Relaxed structures from a DFT study of La on Si's site in a stack of amorphous SiO2 between W(110) electrodes with 1.8 more O per nm²

They can include metastable forms and reference structures, such as a clean host or a free molecule. Learned potentials proposed many of the starting structures, and made any amorphous part.

A periodic cell (O88Si42W80), relaxed in HSE06:
210
Lattice="10.3903 0 0 -0.9665 10.9352 0 -0.2517 0.1854 28.5245" pbc="T T T"
W 7.153 3.386 0.021
W 4.347 6.787 0.012
W 1.37 10.16 0.014
W 9.167 10.744 0.047
W 4.742 1.2 0.059
W 9.821 2.611 0.063
W 1.889 4.655 0.084
W 7.007 6.092 0.093
W 1.543 7.478 0.076
W 9.429 7.996 0.1
W 4.073 9.514 0.08
W 3.528 0.288 2.204
W 0.899 0.922 2.218
W 8.626 1.631 2.174
W 5.972 2.343 2.222
W 3.329 3.001 2.222
W 0.652 3.651 2.205
W 8.402 4.346 2.214
W 5.719 5.051 2.21
W 3.084 5.745 2.215
W 0.431 6.384 2.237
W 8.162 7.062 2.194
W 5.486 7.793 2.22
W 2.837 8.491 2.223
W 0.184 9.134 2.24
W 7.898 9.815 2.188
W 5.249 10.539 2.248
W 2.115 1.97 4.442
W 7.181 3.337 4.438
W 9.601 5.393 4.421
W 4.272 6.769 4.434
W 9.363 8.133 4.449
W 6.707 8.805 4.432
W 9.118 10.862 4.442
W 7.414 0.614 4.458
W 4.764 1.293 4.463
W 9.837 2.646 4.468
W 4.507 4.032 4.461
W 1.866 4.701 4.45
W 6.938 6.065 4.453
W 1.635 7.435 4.454
W 4.026 9.513 4.463
W 1.382 10.181 4.458
W 0.654 3.679 6.644
W 8.152 7.116 6.645
W 5.466 7.789 6.648
W 3.568 0.254 6.715
W 0.897 0.939 6.709
W 8.636 1.644 6.702
W 5.97 2.322 6.743
W 3.32 2.997 6.696
W 8.379 4.359 6.687
W 5.726 5.053 6.663
W 3.043 5.738 6.721
W 0.411 6.396 6.677
W 2.828 8.465 6.672
W 0.205 9.109 6.691
W 7.934 9.874 6.662
W 5.252 10.534 6.717
W 4.241 6.848 8.724
W 2.01 1.968 8.806
W 7.185 3.378 8.818
W 9.635 5.362 8.768
W 6.96 6.13 8.83
W 6.713 8.79 8.776
W 1.463 10.098 8.843
W 9.791 2.676 8.9
W 1.855 4.713 8.858
W 9.366 8.127 8.854
W 4.104 9.467 8.927
W 9.137 10.766 8.86
W 4.739 1.308 9.015
W 4.461 3.987 9.01
W 7.407 0.604 9.051
W 1.617 7.456 9.205
O 3.004 0.671 10.014
O 0.439 1.466 10.314
O 6.199 4.597 10.254
O 8.227 2.436 10.429
O 3.178 4.746 10.583
O 4.527 2.65 10.691
Si 7.581 7.795 10.902
Si 6.051 9.876 10.908
O 1.404 7.373 11.118
O 9.205 7.543 11.287
O 4.415 9.656 11.382
Si 6.921 5.531 11.456
Si 3.454 3.489 11.601
Si 0.762 1.881 11.889
O 2.109 2.721 11.983
Si 8.398 2.99 11.984
O 6.918 8.885 11.982
O 8.071 4.566 12.073
Si 0.188 7.565 12.166
O 9.928 2.778 12.409
O 5.802 5.868 12.566
O 0.882 0.608 12.833
O 0.17 9.012 12.84
Si 3.865 10.054 12.867
O 2.319 10.459 12.876
O 7.433 2.227 12.994
O 4.049 3.987 13.008
O 5.64 0.428 13.292
O 0.267 6.521 13.435
Si 0.813 10.348 13.413
Si 4.881 5.185 13.691
O 4.184 8.87 13.902
Si 6.793 1.208 14.055
O 3.94 6.289 14.352
O 7.907 0.176 14.61
O 5.785 4.594 14.857
O 2.017 7.835 14.918
Si 3.618 7.758 14.904
Si 0.669 6.947 14.963
O 0.724 10.351 15.023
O 6.126 2.01 15.286
O -0.421 7.96 15.578
Si 6.1 3.481 15.95
O 0.878 5.753 16.014
Si -0.123 9.467 16.089
Si 7.538 11.015 16.108
O 8.818 10.097 16.236
O 7.604 3.852 16.416
O 4.197 8.048 16.377
O 8.901 1.551 16.563
O -0.135 3.615 16.924
Si 8.786 3.022 17.137
O 4.992 3.489 17.123
O 6.441 10.398 17.089
Si 0.928 4.76 17.28
O 2.447 4.228 17.395
O 0.661 9.456 17.49
O 5.139 0.347 18.023
Si 4.173 7.881 17.981
Si 3.709 3.535 18.117
O 4.846 6.45 18.286
Si 5.528 10.469 18.382
O 2.649 8.059 18.53
O 3.256 2.055 18.57
O 8.342 2.97 18.672
O 0.459 5.367 18.717
O 5.108 8.956 18.743
Si 1.465 9.14 18.843
Si 4.061 0.792 19.152
O 2.086 10.511 19.432
O 4.176 4.305 19.469
O 7.206 0.266 19.643
O 6.728 4.978 19.554
Si 5.21 5.546 19.577
Si 7.784 3.801 19.926
O 0.435 8.595 19.958
Si 0.2 4.999 20.282
O 4.918 1.169 20.48
O 9.094 4.461 20.585
Si 6.505 1.177 20.804
O 1.325 3.924 20.758
O 7.052 2.701 20.851
O 4.947 6.445 20.879
O 0.342 6.305 21.189
Si 0.251 7.888 21.402
O 4.078 8.713 22.022
Si 5.076 7.431 22.143
O 9.221 8.284 22.065
O 6.824 0.523 22.241
Si 1.935 3.603 22.224
O 2.845 2.267 22.313
O 6.632 7.813 22.311
O 1.469 8.259 22.381
O 2.37 10.675 22.594
O 2.852 4.829 22.709
O 9.249 1.431 22.837
Si 2.735 9.132 22.844
Si 7.949 8.384 23.053
O 0.664 3.382 23.214
Si 8.033 0.455 23.3
Si 2.809 1.039 23.381
O 7.644 9.908 23.444
O 4.573 6.653 23.45
O 1.24 0.902 23.826
Si 0.053 2.004 23.786
Si 3.762 5.355 23.921
O 4.876 4.28 24.381
O 8.27 7.607 24.44
O 2.963 8.871 24.419
O 3.73 1.229 24.701
O 7.524 0.964 24.762
O 7.349 3.569 24.943
O 9.712 2.328 25.204
O 2.813 5.724 25.153
Si 6.076 4.428 25.443
Si 8.124 2.274 25.495
O 6.559 5.974 25.558
Si 7.904 6.842 25.803
Si 2.553 8.835 25.963
Si 3.387 1 26.308
O 1.555 7.58 26.328
O 1.814 10.268 26.319
O 1.93 1.823 26.443
O 9.119 5.925 26.356
Si 2.148 5.959 26.609
O 5.579 3.886 26.88
O 3.894 8.536 26.86
O 7.942 2.287 27.139
O 7.551 7.844 27.091
O 7.299 10.562 27.379
W 9.41 5.503 28.227
W 1.803 2.149 28.289
W 7.098 0.8 28.512
W 4.283 4.32 28.512
W 6.471 9.065 28.507
